Relaxed structures from a DFT study of Zr on Rh's site at the 1/2⟨110⟩ edge dislocation in Rh (Fm-3m)

They can include metastable forms and reference structures, such as a clean host or a free molecule. Learned potentials proposed many of the starting structures, and made any amorphous part.

The defect in the perfect supercell (Rh287Zr), relaxed in PBEsol with the first 48 atoms held:
288
Lattice="21.3903 0 0 10.6951 19.6482 0 0 0 9.2623" pbc="T T T"
Rh 5.348 6.549 0
Rh 8.021 6.549 0
Rh 10.695 6.549 0
Rh 13.369 6.549 0
Rh 9.358 2.183 0.772
Rh 17.38 8.733 0.772
Rh 20.053 8.733 0.772
Rh 22.727 8.733 0.772
Rh 20.053 15.282 0.772
Rh 8.021 4.366 1.544
Rh 10.695 4.366 1.544
Rh 18.717 10.916 1.544
Rh 21.39 10.916 1.544
Rh 9.358 0 2.316
Rh 6.685 6.549 2.316
Rh 9.358 6.549 2.316
Rh 12.032 6.549 2.316
Rh 20.053 13.099 2.316
Rh 16.043 8.733 3.087
Rh 18.717 8.733 3.087
Rh 21.39 8.733 3.087
Rh 24.064 8.733 3.087
Rh 9.358 4.366 3.859
Rh 20.053 10.916 3.859
Rh 5.348 6.549 4.631
Rh 8.021 6.549 4.631
Rh 10.695 6.549 4.631
Rh 13.369 6.549 4.631
Rh 9.358 2.183 5.403
Rh 17.38 8.733 5.403
Rh 20.053 8.733 5.403
Rh 22.727 8.733 5.403
Rh 20.053 15.282 5.403
Rh 8.021 4.366 6.175
Rh 10.695 4.366 6.175
Rh 18.717 10.916 6.175
Rh 21.39 10.916 6.175
Rh 9.358 0 6.947
Rh 6.685 6.549 6.947
Rh 9.358 6.549 6.947
Rh 12.032 6.549 6.947
Rh 20.053 13.099 6.947
Rh 16.043 8.733 7.719
Rh 18.717 8.733 7.719
Rh 21.39 8.733 7.719
Rh 24.064 8.733 7.719
Rh 9.358 4.366 8.49
Rh 20.053 10.916 8.49
Rh 0.018 0.031 0.008
Rh 2.681 0.004 0.001
Rh 5.353 0.003 0.002
Rh 8.024 0 0
Rh 10.693 0 0
Rh 13.362 0.004 0.002
Rh 16.034 0.005 0
Rh 18.698 0.031 0.009
Rh 16.042 6.552 0
Rh 18.717 6.553 -0.001
Rh 21.39 6.553 0
Rh 24.065 6.553 0
Rh 8.02 13.09 0.002
Rh 10.696 13.091 0.003
Rh 13.369 13.098 0
Rh 16.044 13.098 0
Rh 18.718 13.098 0
Rh 21.389 13.098 -0.001
Rh 24.062 13.098 0
Rh 26.737 13.097 0
Rh 1.355 2.214 0.779
Rh 4.017 2.186 0.773
Rh 6.686 2.184 0.773
Rh 12.029 2.184 0.773
Rh 14.699 2.186 0.773
Rh 17.36 2.214 0.78
Rh 20.053 2.193 0.77
Rh 6.684 8.73 0.773
Rh 9.358 8.729 0.772
Rh 12.033 8.73 0.774
Rh 14.706 8.731 0.773
Rh 25.401 8.732 0.773
Rh 9.357 15.253 0.794
Rh 12.027 15.285 0.769
Rh 14.708 15.282 0.769
Rh 17.382 15.281 0.771
Rh 22.724 15.28 0.771
Rh 25.398 15.282 0.769
Rh 28.079 15.284 0.769
Rh 2.676 4.37 1.544
Rh 5.35 4.368 1.545
Rh 13.366 4.368 1.544
Rh 16.04 4.37 1.544
Rh 18.717 4.375 1.542
Rh 21.39 4.375 1.542
Rh 8.02 10.909 1.546
Rh 10.697 10.909 1.546
Rh 13.37 10.914 1.544
Rh 16.044 10.915 1.543
Rh 24.063 10.914 1.543
Rh 26.737 10.915 1.544
Rh 13.377 17.466 1.545
Rh 16.051 17.465 1.547
Rh 18.719 17.465 1.544
Rh 21.387 17.465 1.544
Rh 24.055 17.465 1.547
Rh 26.729 17.467 1.545
Rh 10.711 17.466 1.569
Rh 29.393 17.465 1.569
Rh 1.343 0.006 2.314
Rh 4.014 0.001 2.315
Rh 6.688 0.001 2.316
Rh 12.028 0.001 2.317
Rh 14.702 0.001 2.315
Rh 17.372 0.007 2.314
Rh 4.01 6.549 2.316
Rh 14.706 6.548 2.316
Rh 17.379 6.553 2.315
Rh 20.054 6.551 2.317
Rh 22.729 6.553 2.316
Rh 9.358 13.069 2.337
Rh 12.032 13.098 2.316
Rh 14.708 13.097 2.314
Rh 17.381 13.098 2.315
Rh 22.726 13.098 2.315
Rh 25.399 13.097 2.314
Rh 28.075 13.098 2.316
Rh 30.748 19.645 2.308
Rh 2.679 2.186 3.091
Rh 5.35 2.184 3.089
Rh 8.022 2.183 3.088
Rh 10.694 2.183 3.088
Rh 13.366 2.184 3.089
Rh 16.037 2.186 3.091
Rh 18.714 2.187 3.079
Rh 21.393 2.187 3.08
Rh 5.348 8.733 3.088
Rh 8.021 8.729 3.088
Rh 10.695 8.729 3.089
Rh 13.368 8.733 3.088
Rh 10.697 15.28 3.096
Rh 13.373 15.279 3.084
Rh 16.046 15.281 3.087
Rh 18.717 15.281 3.087
Rh 21.389 15.281 3.087
Rh 24.06 15.28 3.086
Rh 26.733 15.28 3.085
Rh 29.41 15.279 3.096
Rh 4.013 4.368 3.86
Rh 6.685 4.366 3.86
Rh 12.031 4.366 3.86
Rh 14.703 4.368 3.861
Rh 17.378 4.369 3.858
Rh 20.054 4.37 3.856
Rh 22.729 4.369 3.859
Rh 6.683 10.913 3.86
Rh 9.358 10.912 3.862
Rh 12.033 10.913 3.86
Rh 14.709 10.914 3.858
Rh 17.381 10.915 3.859
Rh 22.726 10.915 3.858
Rh 25.399 10.914 3.858
Rh 12.07 17.464 3.86
Rh 14.719 17.465 3.86
Rh 17.385 17.465 3.859
Rh 20.053 17.465 3.859
Rh 22.722 17.465 3.86
Rh 25.387 17.465 3.859
Rh 28.037 17.466 3.859
Rh 30.748 17.465 3.859
Rh 0.002 0.003 4.623
Rh 2.678 0.002 4.634
Rh 5.351 0.002 4.633
Rh 8.022 0.001 4.632
Rh 10.694 0.001 4.632
Rh 13.365 0.001 4.632
Rh 16.038 0.003 4.634
Rh 18.714 0.002 4.623
Rh 16.043 6.549 4.63
Rh 24.064 6.549 4.631
Rh 18.716 6.553 4.63
Rh 21.391 6.553 4.63
Rh 8.019 13.095 4.639
Rh 10.698 13.095 4.639
Rh 13.374 13.096 4.628
Rh 16.045 13.098 4.63
Rh 18.717 13.099 4.631
Rh 21.389 13.098 4.631
Rh 24.061 13.098 4.63
Rh 26.732 13.096 4.628
Rh 1.336 2.184 5.402
Rh 4.012 2.185 5.404
Rh 6.685 2.184 5.404
Rh 12.031 2.184 5.404
Rh 14.703 2.185 5.405
Rh 17.38 2.184 5.402
Rh 20.053 2.212 5.381
Rh 6.683 8.729 5.403
Rh 9.358 8.731 5.402
Rh 12.033 8.729 5.404
Rh 14.705 8.734 5.403
Rh 25.401 8.733 5.403
Rh 9.358 15.286 5.411
Rh 12.039 15.274 5.405
Rh 14.709 15.281 5.404
Rh 17.383 15.281 5.402
Rh 22.724 15.281 5.402
Rh 25.397 15.281 5.404
Rh 28.068 15.276 5.405
Rh 10.714 17.465 6.15
Rh 29.395 17.465 6.15
Rh 2.675 4.367 6.175
Rh 5.348 4.368 6.175
Rh 13.368 4.367 6.176
Rh 16.041 4.368 6.175
Rh 18.715 4.373 6.173
Rh 21.392 4.373 6.173
Rh 8.021 10.907 6.177
Rh 10.695 10.907 6.177
Rh 13.372 10.912 6.175
Rh 16.046 10.914 6.174
Rh 24.061 10.914 6.174
Rh 26.735 10.912 6.175
Rh 13.378 17.463 6.173
Rh 16.051 17.465 6.171
Rh 18.72 17.465 6.175
Rh 21.387 17.465 6.175
Rh 24.055 17.465 6.171
Rh 26.729 17.464 6.173
Rh 4.013 0 6.95
Rh 6.687 0.002 6.947
Rh 12.029 0.001 6.947
Rh 14.703 0 6.949
Rh 20.054 0.029 6.925
Rh 4.011 6.55 6.946
Rh 14.706 6.551 6.946
Rh 17.379 6.552 6.945
Rh 20.053 6.553 6.946
Rh 22.728 6.552 6.946
Rh 9.358 13.089 6.949
Rh 12.051 13.067 6.939
Rh 14.712 13.096 6.946
Rh 17.382 13.098 6.946
Rh 22.725 13.098 6.946
Rh 25.394 13.096 6.946
Rh 28.056 13.068 6.94
Rh 12.027 19.646 6.95
Rh 28.08 19.645 6.95
Rh 2.674 2.185 7.719
Rh 5.349 2.184 7.719
Rh 8.022 2.184 7.719
Rh 10.694 2.183 7.719
Rh 13.367 2.184 7.719
Rh 16.042 2.184 7.719
Rh 18.716 2.191 7.716
Rh 21.392 2.192 7.716
Rh 5.346 8.729 7.719
Rh 8.021 8.729 7.719
Rh 10.695 8.729 7.719
Rh 13.37 8.729 7.719
Rh 10.714 15.251 7.71
Rh 13.377 15.277 7.718
Rh 16.049 15.278 7.716
Rh 18.719 15.282 7.719
Rh 21.387 15.282 7.719
Rh 24.058 15.279 7.717
Rh 26.73 15.277 7.718
Rh 29.394 15.251 7.711
Rh 4.013 4.368 8.49
Rh 6.685 4.366 8.491
Rh 12.031 4.366 8.491
Rh 14.704 4.368 8.49
Rh 17.378 4.374 8.487
Rh 20.054 4.369 8.488
Rh 22.729 4.374 8.488
Rh 6.683 10.908 8.493
Rh 9.358 10.914 8.493
Rh 12.033 10.908 8.494
Rh 14.707 10.914 8.491
Rh 17.381 10.916 8.49
Rh 22.726 10.916 8.491
Rh 25.399 10.914 8.491
Rh 12.069 17.464 8.49
Rh 14.74 17.465 8.489
Rh 17.381 17.465 8.491
Rh 20.053 17.465 8.491
Rh 22.726 17.465 8.491
Rh 25.366 17.465 8.492
Rh 28.038 17.466 8.491
Zr 30.748 17.465 8.49
